Relaxed structures from a DFT study of these cases:
- an O vacancy with added H and F near the interface of amorphous SiO2 on amorphous InGaZnO4 (model 2)
- an O vacancy near the interface of amorphous SiO2 on amorphous InGaZnO4 (model 2)

They can include metastable forms and reference structures, such as a clean host or a free molecule. Learned potentials proposed many of the starting structures, and made any amorphous part.

A periodic cell (FGa20HIn20O149Si35Zn20, charge +2), relaxed in HSE06:
246
Lattice="11 0 0 0 11 0 0 0 26.7144" pbc="T T T"
In 8.37 5.687 -0.002
O 6.962 1.405 0.147
O 3.567 9.032 0.107
Zn 9.007 1.136 0.153
O 7.232 3.901 0.516
Zn 10.741 3.487 0.55
O 6.76 6.867 0.71
Zn 5.863 0.07 0.874
O 6.821 9.424 0.869
O 9.755 10.534 0.918
Ga 2.572 10.502 1.032
Zn 2.708 7.542 1.17
O 9.829 7.83 1.273
O 9.544 2.385 1.745
Zn 2.404 2.589 1.654
O 4.007 6.249 1.709
O 4.224 0.035 1.769
O 1.479 9.168 1.751
O 1.024 4.087 1.959
O 9.075 5.337 2.019
O 1.646 0.869 2.072
Zn 10.782 6.499 2.225
In 8.552 9.192 2.167
Zn 10.619 0.73 2.295
In 7.924 3.453 2.537
In 5.779 6.669 2.549
O 1.533 6.817 2.926
O 3.478 3.307 3.043
In 2.905 5.261 3.189
O 6.619 2.057 3.348
O 7.487 7.676 3.419
Ga 1.639 8.591 3.548
Ga 4.538 10.316 3.46
O 8.987 10.762 3.476
O 6.789 5.119 3.642
In 0.095 3.615 3.722
Ga 8.534 6.015 3.746
O 3.522 8.8 3.726
O 6.334 10.231 3.739
Zn 1.972 0.842 4.085
Zn 4.846 2.432 4.084
Ga 7.453 0.653 4.205
O 0.251 1.675 4.235
O 9.184 4.048 4.308
O 4.461 6.318 4.44
O 10.105 6.732 4.352
O 3.846 0.657 4.522
O 0.936 10.036 4.516
Zn 10.158 0.19 5.033
Zn 6.794 8.694 5.044
O 1.551 4.654 5.078
Ga 5.788 5.234 5.327
Ga 3.701 7.764 5.44
O 8.606 1.348 5.516
O 1.748 7.823 5.535
O 4.593 3.76 5.621
In 0.286 6.258 5.994
O 4.967 9.075 5.994
Ga 2.808 3.711 6.162
O 6.658 6.804 6.196
O 7.998 9.652 6.199
O 6.057 1.138 6.337
In 9.013 3.234 6.304
Ga 1.174 9.538 6.319
O 2.47 1.903 6.434
O 7.088 4.289 6.387
In 4.31 0.119 6.572
O 0.037 0.003 6.839
O 9.613 5.207 6.926
Zn 7.762 0.521 7.117
O 3.9 6.837 7.099
Zn 6.116 2.842 7.285
Ga 7.844 5.83 7.272
O 2.655 9.989 7.278
Ga 0.911 1.545 7.354
O 10.824 2.969 7.419
Zn 5.447 7.852 7.549
F 0.122 8.518 7.576
Ga 8.19 8.876 7.799
H 9.872 10.585 7.84
O 2.766 4.247 7.928
O 8.049 2.319 8.1
O 0.956 6.178 8.133
O 8.784 7.242 8.205
Ga 2.912 6.079 8.432
O 9.08 10.412 8.445
Zn 10.883 4.564 8.51
O 4.301 0.722 8.678
O 6.543 8.883 8.716
Zn 3.352 2.655 8.86
O 5.42 3.181 9.047
O 7.188 5.458 9.032
O 1.599 1.384 9.118
Ga 0.658 7.784 9.33
In 2.671 10.482 9.263
O 2.488 7.639 9.649
Ga 8.621 2.707 9.781
O 4.249 5.903 9.803
Ga 8.749 6.247 9.849
Ga 5.704 4.783 9.909
O 0.672 9.685 10.045
O 9.494 4.436 10.093
Zn 9.877 10.578 10.222
O 9.946 1.533 10.278
In 5.311 1.434 10.41
O 10.318 7.214 10.398
Ga 0.676 1.992 10.616
In 6.774 8.844 10.735
O 3.636 2.611 10.833
O 1.042 3.77 10.939
O 7.356 2.162 11.08
Ga 3.586 7.088 11.177
O 3.357 10.531 11.181
O 7.858 7.07 11.271
O 6.02 10.701 11.355
O 8.654 9.723 11.508
Ga 2.745 3.874 11.73
O 5.931 4.748 11.746
Zn 10.574 4.652 11.948
O 5.243 7.912 11.88
In 1.485 10.046 11.972
O 0.89 1.068 12.182
O 2.999 5.644 12.275
In 9.603 7.916 12.377
O 2.656 8.211 12.423
In 7.584 0.443 12.474
Zn 6.919 3.38 12.673
In 6.685 6.327 12.877
O 10.731 6.265 12.914
In 4.26 9.645 12.896
Zn 1.419 6.966 13.3
O 0.221 9.04 13.419
O 6.176 1.835 13.5
O 2.6 3.392 13.489
O 10.305 3.433 13.633
O 8.057 4.708 13.583
O 8.97 0.628 13.866
O 8.083 7.597 13.88
In 0.926 2.114 13.954
O 2.374 10.419 13.959
O 5.561 10.485 14.199
In 3.448 5.05 14.337
O 5.235 6.239 14.43
Si 9.16 4.069 14.624
Si 1.057 9.806 14.645
Si 5.579 0.999 14.774
O 0.114 0.041 15.11
O 4.121 1.546 15.214
O 2.143 6.45 15.152
Si 9.471 10.944 15.208
Si 8.101 8.093 15.43
O 8.941 9.45 15.404
O 8.293 2.989 15.461
O 3.96 8.222 15.632
Si 5.246 7.242 15.748
O 1.625 2.468 15.778
O 9.848 4.995 15.772
O 6.535 8.168 15.842
O 1.345 8.822 15.869
O 6.55 1.153 16.063
Si 2.483 7.714 16.134
Si 3.153 2.399 16.172
O 3.87 3.967 16.194
O 9.113 0.748 16.54
Si 7.936 1.84 16.535
O 8.78 7.168 16.529
O 5.055 6.209 16.967
Si 9.392 5.803 17.11
Si 4.637 4.735 17.471
O 3.181 1.904 17.687
O 2.575 7.46 17.698
O 5.921 3.905 17.873
O 8.267 5.012 17.942
O 7.926 2.388 18.04
O 10.564 6.183 18.146
O 0.76 0.752 18.411
Si 7.391 3.811 18.551
O 3.624 4.826 18.687
Si 2.024 1.738 18.802
O 1.409 3.161 19.249
O 9.876 9.751 19.237
Si 2.576 7.891 19.262
O 2.994 9.427 19.486
Si 10.858 0.025 19.561
Si 10.847 6.533 19.715
O 1.119 7.513 19.808
O 2.893 1.054 19.983
O 7.363 3.846 20.147
O 3.635 7.017 20.087
Si 3.777 5.425 20.196
O 9.921 1.11 20.335
O 9.67 7.405 20.417
O 0.109 5.119 20.475
Si 2.553 10.582 20.543
Si 1.24 3.966 20.643
Si 9.28 8.97 20.574
O 0.957 10.487 20.634
O 5.236 5.195 20.756
O 7.689 9.036 20.921
O 2.625 4.707 21.053
Si 6.491 4.43 21.377
Si 9.383 0.567 21.771
O 0.949 2.841 21.762
O 9.804 9.955 21.81
O 7.764 0.52 21.87
O 3.179 10.463 21.995
O 7.343 5.481 22.215
Si 7.239 9.993 22.18
O 5.907 3.217 22.257
O 5.648 9.863 22.27
O 10.025 1.482 22.932
Si 4.415 10.59 22.995
Si 0.44 2.24 23.155
O 8.836 7.387 23.335
O 4.885 1.08 23.378
O 9.615 4.973 23.374
Si 8.263 5.873 23.472
Si 5.323 2.601 23.601
O 7.829 9.7 23.675
O 1.382 1.206 23.995
O 3.973 3.349 24.157
O 0.453 3.452 24.21
O 0.947 5.979 24.253
Si 8.88 8.654 24.333
O 3.941 9.893 24.362
Si 10.777 4.876 24.46
O 6.461 2.784 24.753
O 3.225 7.333 24.766
O 10.313 9.173 24.789
O 7.533 5.621 24.861
Si 2.069 6.355 25.348
Si 4.032 8.625 25.33
O 5.603 8.256 25.428
Si 1.219 1.258 25.612
Si 3.474 3.514 25.673
O 8.197 8.157 25.755
O 2.779 4.953 25.885
O 10.23 4.896 26.012
O 10.804 1.803 26.177
O 2.384 2.363 26.219
O 1.558 10.798 26.214
Si 6.35 2.86 26.363
Si 6.774 8.2 26.499
O 1.33 7.129 26.562
O 4.749 3.156 26.658
In 0.019 9.023 26.697

A periodic cell (FGa20HIn20O149Si35Zn20), relaxed in HSE06:
246
Lattice="11 0 0 0 11 0 0 0 26.7144" pbc="T T T"
In 0.038 9.042 0.048
O 6.958 1.352 0.081
O 3.605 9.081 0.1
Zn 9.013 1.103 0.162
O 7.208 3.847 0.48
Zn 10.673 3.482 0.567
O 6.765 6.863 0.708
Zn 5.898 0.05 0.913
O 6.874 9.417 0.917
O 9.776 10.541 0.977
Ga 2.597 10.562 1.044
Zn 2.776 7.571 1.171
O 9.866 7.853 1.336
O 9.486 2.353 1.697
Zn 2.325 2.656 1.658
O 4.073 6.258 1.668
O 1.528 9.205 1.728
O 4.258 0.07 1.783
O 9.042 5.267 1.948
O 1.641 0.916 2.043
O 0.939 4.132 1.955
Zn 10.858 6.443 2.144
In 8.6 9.226 2.276
Zn 10.572 0.767 2.401
In 7.895 3.398 2.546
In 5.806 6.717 2.581
O 1.623 6.854 2.854
O 3.5 3.356 2.954
In 2.967 5.304 3.191
O 6.603 2.033 3.398
O 7.566 7.657 3.456
Ga 1.756 8.624 3.521
Ga 4.613 10.335 3.474
O 6.786 5.097 3.608
O 3.656 8.787 3.623
O 8.987 10.816 3.576
Ga 8.547 5.942 3.682
In 0.083 3.701 3.787
O 6.405 10.229 3.779
Zn 4.813 2.463 4.038
Zn 1.965 0.872 4.064
O 10.235 6.472 4.13
O 0.239 1.722 4.204
O 9.127 3.986 4.313
O 4.52 6.324 4.393
O 1.049 10.098 4.446
O 3.853 0.683 4.491
Ga 7.375 0.703 4.456
O 1.606 4.666 5.036
Zn 10.152 0.236 5.127
Zn 6.923 8.73 5.128
Ga 5.799 5.206 5.318
Ga 3.8 7.787 5.414
O 1.894 7.874 5.402
O 4.566 3.76 5.591
O 8.634 1.355 5.681
In 0.35 6.374 5.839
O 5.041 9.099 5.964
O 6.694 6.79 6.118
O 6.13 1.053 6.234
Ga 2.796 3.713 6.196
Ga 1.189 9.553 6.244
F 10.539 8.409 6.267
O 8.13 9.65 6.334
In 9.025 3.259 6.395
O 7.083 4.267 6.391
In 4.263 0.169 6.541
O 2.474 1.9 6.466
O 0.095 10.982 6.849
O 9.604 5.324 6.891
O 4.016 6.75 6.996
Zn 7.767 0.39 7.347
Zn 6.162 2.762 7.271
Ga 7.829 5.862 7.275
O 2.681 9.886 7.258
Ga 0.904 1.529 7.446
O 10.864 3.054 7.447
Zn 5.61 7.813 7.47
Ga 9.02 8.885 7.723
O 1.117 6.457 7.799
O 2.644 4.285 7.947
O 8.006 2.255 8.174
Ga 2.942 6.15 8.323
Zn 0.056 4.787 8.363
O 8.359 7.329 8.374
H 10.675 8.777 8.428
O 4.429 0.555 8.625
Zn 3.219 2.639 8.915
O 5.282 3.133 8.946
O 7.14 5.287 8.973
O 8.251 10.083 8.977
O 1.618 1.441 9.142
O 5.361 8.669 9.101
In 3.524 9.681 9.168
Ga 0.505 7.655 9.381
O 2.417 7.738 9.638
O 4.148 5.858 9.777
O 10.524 6.13 9.786
Ga 8.528 2.553 9.901
Ga 5.609 4.717 9.851
Ga 8.648 5.959 9.902
O 9.92 1.375 10.197
Zn 9.608 10.485 10.322
In 5.251 1.381 10.364
In 6.892 8.919 10.436
Ga 0.626 1.919 10.595
O 9.017 4.188 10.609
O 10.957 9.02 10.764
O 3.669 2.642 10.867
O 0.978 3.683 11.023
O 3.241 10.466 11.04
O 7.213 1.98 11.123
Ga 3.685 7.045 11.198
O 8.021 7.13 11.194
O 5.849 10.619 11.363
Ga 2.684 3.844 11.748
O 5.962 4.782 11.666
O 8.432 9.737 11.771
Zn 10.473 4.665 11.885
O 5.338 7.854 11.883
In 1.451 9.983 11.893
O 0.83 1.002 12.18
O 3.006 5.617 12.262
In 9.623 8.079 12.405
O 2.743 8.201 12.392
Zn 6.961 3.394 12.565
O 10.768 6.388 12.644
In 7.341 0.339 12.652
In 4.33 9.673 12.737
In 6.735 6.386 12.775
Zn 1.399 7.057 13.268
O 2.601 3.395 13.529
O 6.134 1.974 13.594
O 8.01 4.702 13.615
O 0.322 8.96 13.565
O 10.308 3.477 13.673
O 8.888 0.672 13.904
In 0.9 2.126 13.912
O 8.166 7.518 13.913
O 2.423 10.456 13.879
O 5.609 10.575 14.135
In 3.453 5.104 14.291
O 5.271 6.234 14.404
Si 9.131 4.08 14.629
Si 1.148 9.869 14.652
Si 5.563 1.066 14.808
O 0.126 0.077 15.06
O 2.151 6.54 15.12
Si 9.482 10.961 15.185
O 4.09 1.522 15.274
Si 8.152 8.084 15.426
O 8.978 9.45 15.37
O 8.32 3 15.521
Si 5.301 7.226 15.715
O 4.036 8.231 15.654
O 1.583 2.461 15.771
O 9.812 5.049 15.762
O 6.582 8.165 15.824
O 1.5 8.988 15.951
O 6.542 1.161 16.104
Si 2.542 7.775 16.119
Si 3.111 2.433 16.156
O 3.844 3.996 16.176
Si 7.953 1.823 16.547
O 9.121 0.718 16.556
O 8.812 7.231 16.605
O 5.12 6.196 16.949
Si 9.376 5.82 17.117
Si 4.649 4.736 17.439
O 3.161 1.971 17.688
O 2.607 7.434 17.677
O 5.909 3.868 17.86
O 8.238 5.022 17.932
O 7.942 2.375 18.06
O 10.554 6.141 18.175
O 0.753 0.783 18.409
Si 7.383 3.8 18.53
O 3.653 4.854 18.675
Si 2.016 1.771 18.796
Si 2.585 7.901 19.222
O 9.877 9.767 19.243
O 1.401 3.189 19.26
O 2.997 9.444 19.432
Si 10.862 0.041 19.554
Si 10.862 6.543 19.719
O 1.121 7.541 19.768
O 2.89 1.07 19.969
O 7.356 3.849 20.131
O 3.626 7.043 20.088
Si 3.803 5.453 20.178
O 9.934 1.125 20.339
O 9.695 7.422 20.433
O 0.151 5.155 20.518
Si 2.564 10.586 20.505
Si 9.304 8.985 20.587
O 0.969 10.489 20.612
Si 1.27 3.988 20.658
O 5.268 5.26 20.743
O 7.716 9.043 20.944
O 2.672 4.71 21.047
Si 6.506 4.46 21.359
Si 9.402 0.585 21.778
O 0.98 2.855 21.766
O 9.831 9.976 21.817
O 7.784 0.528 21.884
O 3.211 10.43 21.946
O 5.889 3.262 22.236
O 7.392 5.494 22.184
Si 7.271 9.999 22.207
O 5.682 9.86 22.283
O 10.037 1.517 22.926
Si 4.426 10.588 22.968
Si 0.459 2.262 23.16
O 4.866 1.097 23.298
O 8.858 7.406 23.343
O 9.654 5.002 23.363
Si 8.293 5.887 23.459
Si 5.306 2.612 23.566
O 7.871 9.716 23.696
O 1.388 1.214 23.988
O 3.957 3.348 24.132
O 0.484 3.482 24.2
O 0.979 6.001 24.265
O 3.955 9.9 24.336
Si 8.912 8.659 24.366
Si 10.803 4.902 24.466
O 6.452 2.76 24.709
O 7.532 5.612 24.824
O 3.271 7.349 24.781
O 10.34 9.177 24.83
Si 4.071 8.654 25.338
Si 2.107 6.374 25.363
O 5.65 8.314 25.444
Si 1.21 1.269 25.612
Si 3.47 3.509 25.659
O 8.222 8.146 25.769
O 2.816 4.965 25.873
O 10.226 4.907 25.998
O 10.781 1.807 26.136
O 2.355 2.394 26.198
O 1.581 10.82 26.208
Si 6.342 2.807 26.325
Si 6.811 8.214 26.534
O 4.745 3.104 26.614
O 1.369 7.139 26.574
In 8.319 5.627 26.7

A periodic cell (FGa20HIn20O149Si35Zn20), relaxed in HSE06:
246
Lattice="11 0 0 0 11 0 0 0 26.7144" pbc="T T T"
In 8.329 5.656 0.006
In 0.005 9.051 0.047
O 6.954 1.383 0.116
O 3.553 9.075 0.11
Zn 9.01 1.139 0.186
O 7.207 3.874 0.504
Zn 10.705 3.503 0.577
O 6.735 6.863 0.699
Zn 5.892 0.075 0.942
O 6.845 9.428 0.899
O 9.753 10.558 0.982
Ga 2.558 10.553 1.068
Zn 2.713 7.583 1.2
O 9.807 7.864 1.316
O 9.512 2.386 1.727
Zn 2.356 2.601 1.695
O 4.008 6.258 1.662
O 4.23 0.065 1.773
O 1.472 9.203 1.761
O 0.988 4.105 1.972
O 9.049 5.293 1.979
O 1.637 0.89 2.106
Zn 10.788 6.515 2.222
In 8.548 9.238 2.263
Zn 10.576 0.754 2.407
In 7.894 3.405 2.563
In 5.762 6.67 2.555
O 1.562 6.863 2.906
O 3.534 3.355 2.952
In 2.902 5.28 3.166
O 6.62 2.02 3.401
O 7.503 7.649 3.419
Ga 4.562 10.322 3.459
O 6.762 5.086 3.611
Ga 1.679 8.641 3.572
O 8.959 10.802 3.575
Ga 8.511 5.958 3.712
O 3.574 8.79 3.651
O 6.36 10.234 3.724
In 0.057 3.66 3.755
Zn 4.832 2.445 4.033
Zn 1.938 0.881 4.203
O 0.186 1.696 4.2
O 10.154 6.588 4.202
O 9.13 4.026 4.331
O 4.478 6.307 4.382
O 3.859 0.675 4.497
Ga 7.371 0.67 4.461
O 0.994 10.086 4.546
O 1.574 4.641 5.019
Zn 6.828 8.703 5.039
Zn 10.138 0.205 5.126
Ga 5.761 5.203 5.321
Ga 3.739 7.76 5.411
O 1.819 7.868 5.482
O 4.562 3.726 5.591
O 8.638 1.368 5.673
In 0.32 6.328 5.877
O 5.001 9.068 5.931
Ga 2.772 3.655 6.15
O 6.691 6.793 6.103
O 6.129 1.062 6.231
O 7.994 9.715 6.197
O 2.346 1.854 6.326
In 9.024 3.267 6.402
O 7.068 4.281 6.389
F 10.384 8.387 6.409
Ga 1.147 9.53 6.373
In 4.299 0.125 6.524
O 9.6 5.318 6.922
O 0.025 10.967 6.894
O 4.031 6.711 6.976
Zn 7.786 0.452 7.336
Zn 6.142 2.776 7.257
Ga 7.824 5.867 7.265
O 2.711 9.908 7.26
Ga 0.862 1.521 7.446
Zn 5.589 7.809 7.446
O 10.847 3.057 7.487
Ga 8.857 8.905 7.542
O 1.191 6.3 7.809
O 2.764 4.162 7.916
O 8.015 2.288 8.17
Ga 3.004 6.019 8.299
O 8.404 7.365 8.332
H 0.357 8.872 8.316
Zn 0.034 4.767 8.438
O 4.399 0.625 8.612
Zn 3.266 2.532 8.903
O 8.34 10.112 8.857
O 5.372 3.123 8.986
O 7.168 5.345 8.977
O 5.417 8.76 9.032
O 1.615 1.406 9.121
In 3.534 9.701 9.168
Ga 0.626 7.683 9.33
O 2.521 7.72 9.665
O 4.188 5.82 9.764
O 10.562 6.221 9.776
Ga 8.561 2.572 9.892
Ga 5.665 4.715 9.862
Ga 8.7 6.003 9.878
O 9.937 1.38 10.185
Zn 9.652 10.477 10.249
In 5.303 1.405 10.367
In 6.892 8.914 10.433
O 9.099 4.219 10.538
Ga 0.643 1.922 10.577
O 10.962 9.028 10.763
O 3.68 2.616 10.86
O 0.999 3.695 10.982
O 3.251 10.463 11.039
O 7.266 2.003 11.138
Ga 3.679 7.05 11.168
O 8.037 7.141 11.175
O 5.866 10.634 11.344
Ga 2.708 3.845 11.718
O 6.003 4.782 11.676
O 8.44 9.752 11.698
O 5.35 7.862 11.835
Zn 10.504 4.669 11.887
In 1.456 9.988 11.888
O 0.848 1.014 12.165
O 3.028 5.617 12.236
In 9.651 8.092 12.359
O 2.76 8.203 12.412
In 7.371 0.34 12.629
Zn 6.979 3.396 12.597
O 10.777 6.389 12.655
In 4.335 9.673 12.73
In 6.755 6.401 12.764
Zn 1.404 7.072 13.276
O 2.614 3.403 13.503
O 6.147 1.961 13.582
O 8.039 4.715 13.619
O 0.329 8.97 13.562
O 10.324 3.47 13.66
O 8.901 0.639 13.901
In 0.927 2.123 13.899
O 8.179 7.557 13.879
O 2.428 10.474 13.872
O 5.617 10.565 14.122
In 3.463 5.111 14.27
O 5.282 6.247 14.385
Si 9.155 4.072 14.627
Si 1.16 9.875 14.648
Si 5.574 1.055 14.798
O 0.141 0.082 15.065
O 2.169 6.54 15.12
Si 9.499 10.951 15.193
O 4.105 1.52 15.27
Si 8.169 8.081 15.409
O 9.009 9.439 15.4
O 8.327 2.99 15.502
Si 5.316 7.23 15.703
O 4.051 8.235 15.654
O 1.601 2.471 15.755
O 9.845 5.015 15.776
O 6.599 8.166 15.806
O 1.516 8.99 15.942
O 6.554 1.15 16.093
Si 3.126 2.436 16.148
Si 2.557 7.778 16.118
O 3.862 3.997 16.163
Si 7.961 1.819 16.539
O 9.133 0.721 16.555
O 8.812 7.194 16.57
O 5.136 6.195 16.933
Si 9.389 5.803 17.116
Si 4.659 4.739 17.43
O 3.161 1.978 17.682
O 2.618 7.444 17.678
O 5.914 3.872 17.864
O 8.252 5.01 17.94
O 7.941 2.371 18.052
O 10.557 6.15 18.175
O 0.752 0.784 18.404
Si 7.388 3.794 18.535
O 3.655 4.861 18.66
Si 2.015 1.774 18.789
Si 2.592 7.903 19.226
O 9.873 9.771 19.242
O 1.395 3.188 19.258
O 3.004 9.444 19.446
Si 10.86 0.045 19.55
Si 10.864 6.547 19.72
O 1.127 7.541 19.769
O 2.89 1.073 19.96
O 7.356 3.835 20.138
O 3.632 7.039 20.088
Si 3.805 5.448 20.168
O 9.932 1.128 20.337
O 9.697 7.427 20.433
O 0.151 5.157 20.517
Si 2.563 10.593 20.508
Si 9.299 8.989 20.586
O 0.967 10.493 20.609
Si 1.268 3.987 20.657
O 5.268 5.242 20.733
O 7.709 9.049 20.94
O 2.672 4.707 21.036
Si 6.5 4.446 21.364
Si 9.398 0.588 21.775
O 0.981 2.857 21.77
O 9.826 9.979 21.816
O 7.779 0.533 21.878
O 3.201 10.455 21.954
O 5.88 3.255 22.25
O 7.375 5.484 22.197
Si 7.258 10.006 22.2
O 5.668 9.872 22.284
O 10.033 1.519 22.924
Si 4.415 10.595 22.982
Si 0.455 2.264 23.164
O 4.865 1.099 23.332
O 8.837 7.402 23.342
O 9.64 4.997 23.368
Si 8.278 5.881 23.469
Si 5.301 2.617 23.589
O 7.855 9.719 23.688
O 1.377 1.216 24.001
O 3.951 3.354 24.151
O 0.476 3.484 24.204
O 0.957 6.007 24.27
O 3.928 9.902 24.341
Si 8.888 8.658 24.362
Si 10.789 4.901 24.471
O 6.446 2.775 24.732
O 7.533 5.61 24.843
O 3.239 7.351 24.787
O 10.315 9.175 24.829
Si 4.031 8.657 25.349
Si 2.078 6.378 25.375
O 5.609 8.314 25.447
Si 1.2 1.276 25.625
Si 3.458 3.517 25.677
O 8.188 8.149 25.76
O 2.784 4.965 25.882
O 10.219 4.907 26.006
O 10.776 1.827 26.151
O 2.358 2.384 26.214
O 1.546 10.825 26.232
Si 6.337 2.835 26.348
Si 6.778 8.216 26.526
O 4.739 3.133 26.634
O 1.333 7.146 26.581
